Relaxed surfaces of HfN (R-3m)

Miller indices refer to the conventional cell with roughly a = 3.2 Å, c = 24.1 Å. A slab's termination, or an adsorbate's site, needn't be the most stable one. Unless it was free, the lattice is the bulk crystal's, which may come from another functional.

A (01-12) slab (15 Hf and 15 N atoms), relaxed in r2SCAN:
30
Lattice="3.1607 0 0 0 8.2628 0 0 0 28.057" pbc="T T F"
Hf 0 1.727 7.729
N 1.58 0.188 7.993
N 1.58 2.909 8.644
Hf 0 7.119 8.782
N 1.58 5.668 9.272
Hf 0 4.095 9.779
Hf 1.58 1.207 10.225
N 0 7.87 10.744
N 0 2.328 11.354
Hf 1.58 6.431 11.403
N 0 5.009 11.939
Hf 1.58 3.454 12.514
Hf 0 0.588 12.859
N 1.58 7.284 13.443
N 1.58 1.713 14.029
Hf 0 5.845 14.029
N 1.58 4.405 14.614
Hf 0 2.839 15.198
Hf 1.58 8.236 15.543
N 0 6.681 16.118
N 0 1.098 16.703
Hf 1.58 5.258 16.654
N 0 3.819 17.313
Hf 1.58 2.22 17.832
Hf 0 7.595 18.278
N 1.58 6.021 18.785
Hf 0 4.571 19.275
N 1.58 0.517 19.413
N 1.58 3.239 20.064
Hf 0 1.7 20.328

A (01-15) slab (30 Hf and 30 N atoms), relaxed in r2SCAN:
60
Lattice="3.1607 0 0 0 18.521 0 0 0 26.9103" pbc="T T F"
N 0 10.31 7.766
N 1.58 6.811 8.427
N 0 16.08 8.413
Hf 0 8.437 8.569
Hf 1.58 17.696 8.622
N 1.58 3.702 8.771
Hf 0 5.279 8.763
Hf 1.58 11.198 8.78
N 0 13.021 8.813
Hf 1.58 14.566 8.758
Hf 0 2.077 9.016
N 1.58 9.178 9.914
N 0 18.428 9.927
N 1.58 14.668 10.848
Hf 0 16.346 10.847
N 0 5.424 10.865
Hf 1.58 7.09 10.85
Hf 1.58 3.874 11.09
Hf 0 13.087 11.056
N 0 2.314 11.217
N 1.58 11.567 11.185
Hf 1.58 0.639 11.343
Hf 0 9.899 11.387
N 0 7.828 12.295
N 1.58 17.077 12.293
Hf 1.58 14.987 13.149
Hf 0 5.731 13.16
N 1.58 4.065 13.307
N 0 13.315 13.277
Hf 0 2.518 13.455
Hf 1.58 11.779 13.455
N 1.58 0.971 13.603
N 0 10.242 13.634
Hf 1.58 8.57 13.761
Hf 0 17.826 13.75
N 1.58 6.48 14.617
N 0 15.729 14.615
Hf 0 13.658 15.523
Hf 1.58 4.397 15.567
N 0 2.722 15.693
N 1.58 11.99 15.725
Hf 1.58 1.162 15.82
Hf 0 10.47 15.855
N 0 18.133 16.045
Hf 0 7.211 16.064
N 1.58 8.889 16.062
Hf 1.58 16.467 16.06
N 0 5.129 16.983
N 1.58 14.379 16.996
Hf 0 2.959 17.894
N 1.58 1.335 18.14
N 0 10.536 18.098
Hf 1.58 12.359 18.13
Hf 0 18.278 18.147
Hf 1.58 8.991 18.153
Hf 1.58 5.861 18.288
Hf 0 15.12 18.341
N 0 7.477 18.498
N 1.58 16.746 18.483
N 0 13.247 19.144

A (01-18) slab (18 Hf and 18 N atoms), relaxed in r2SCAN:
36
Lattice="3.1607 0 0 0 10.8731 0 0 0 26.0295" pbc="T T F"
Hf 0 3.876 7.644
N 1.58 5.663 7.707
N 0 1.695 8.026
Hf 0 7.207 7.991
N 1.58 8.818 8.03
Hf 0 10.465 8.48
Hf 1.58 2.103 9.507
N 0 3.8 9.783
Hf 1.58 5.363 9.978
N 1.58 10.777 9.982
N 0 6.945 10.066
Hf 1.58 8.572 10.42
Hf 0 0.285 11.592
N 1.58 1.956 11.854
Hf 0 3.511 11.963
N 0 8.957 12.019
N 1.58 5.057 12.18
Hf 0 6.729 12.393
Hf 1.58 9.352 13.637
N 0 0.151 13.849
N 1.58 7.124 14.011
Hf 1.58 1.697 14.067
N 0 3.252 14.175
Hf 1.58 4.923 14.438
Hf 0 7.509 15.609
N 0 5.304 16.048
N 1.58 9.136 15.963
Hf 0 10.718 16.051
N 1.58 1.408 16.247
Hf 0 3.105 16.523
Hf 1.58 5.616 17.55
N 1.58 3.513 18.003
N 0 7.263 17.999
Hf 1.58 8.874 18.038
N 0 10.418 18.323
Hf 1.58 1.332 18.386

A (10-11) slab (15 Hf and 15 N atoms), relaxed in r2SCAN with the first 13 atoms held:
30
Lattice="3.1607 0 0 -1.5804 8.1103 0 0 0 29.0437" pbc="T T F"
Hf 0 3.068 11.876
N 1.58 7.254 12.32
N 1.58 4.517 12.63
N 1.58 1.78 12.94
Hf 0 5.966 13.384
Hf 0 0.616 13.99
Hf 1.58 3.376 14.596
N 0 7.562 15.04
N 0 4.825 15.35
N 0 2.088 15.66
Hf 1.58 6.274 16.104
Hf 1.58 0.924 16.71
Hf 0 3.684 17.315
N 1.581 1.308 7.814
Hf 0 0.193 8.538
Hf 1.581 2.775 9.279
N 0 7.009 9.597
N 0 4.188 9.817
N 0 1.443 10.213
Hf 1.58 5.659 10.553
Hf 1.581 0.288 11.308
N 1.58 7.928 17.804
N 1.58 5.152 18.052
N 1.581 2.403 18.381
Hf 0 6.609 18.8
Hf 0 1.295 19.522
Hf 1.58 4.114 19.965
N 1.58 0.11 20.534
N 0 5.413 20.852
Hf 1.58 6.862 21.322
